Relaxed surfaces of WSc2C3 (C2/m)

Miller indices refer to the conventional cell with roughly a = 5.5 Å, b = 9.5 Å, c = 5.6 Å, beta = 109.3°. A slab's termination, or an adsorbate's site, needn't be the most stable one. Unless it was free, the lattice is the bulk crystal's, which may come from another functional.

A (10-1) slab (30 C, 20 Sc and 10 W atoms), relaxed in r2SCAN with the first 12 atoms held:
60
Lattice="6.4028 0 0 0 9.5303 0 0 0 24.0888" pbc="T T F"
C 4.636 0 12.038
W 3.146 1.598 12.044
Sc 6.347 1.572 12.044
C 1.601 3.117 11.962
Sc 3.146 4.765 12.044
Sc 6.347 4.765 12.044
C 1.601 6.413 11.962
W 3.146 7.932 12.044
Sc 6.347 7.958 12.044
C 1.656 0 12.05
C 4.691 3.117 12.126
C 4.691 6.413 12.126
C 1.447 0 7.459
C 4.921 0 7.528
Sc 3.181 1.564 7.522
C 4.915 3.044 7.457
Sc 0.014 4.765 7.489
Sc 3.224 4.765 7.474
C 4.915 6.486 7.457
Sc 3.181 7.966 7.522
C 1.557 3.113 7.647
C 1.557 6.417 7.647
W 6.346 1.556 7.755
W 6.346 7.974 7.755
C 6.4 1.63 9.7
W 1.625 3.218 9.734
C 3.07 4.765 9.73
W 1.625 6.312 9.734
C 6.4 7.9 9.7
Sc 1.6 0 9.815
Sc 4.707 0 9.83
Sc 4.776 3.205 9.801
C 0.096 4.765 9.771
Sc 4.776 6.325 9.801
C 3.112 1.645 9.859
C 3.112 7.885 9.859
C 3.18 1.645 14.23
C 3.18 7.885 14.23
Sc 1.585 0 14.259
Sc 4.692 0 14.273
Sc 1.516 3.205 14.288
C 6.196 4.765 14.318
Sc 1.516 6.325 14.288
C 6.295 1.63 14.389
W 4.667 3.218 14.355
C 3.222 4.765 14.359
W 4.667 6.312 14.355
C 6.295 7.9 14.389
W 6.348 1.556 16.334
W 6.348 7.974 16.334
C 4.735 3.113 16.442
C 4.735 6.417 16.442
C 1.371 0 16.56
C 4.845 0 16.629
Sc 3.11 1.564 16.566
C 1.376 3.044 16.632
Sc 3.067 4.765 16.615
Sc 6.278 4.765 16.599
C 1.376 6.486 16.632
Sc 3.11 7.966 16.566
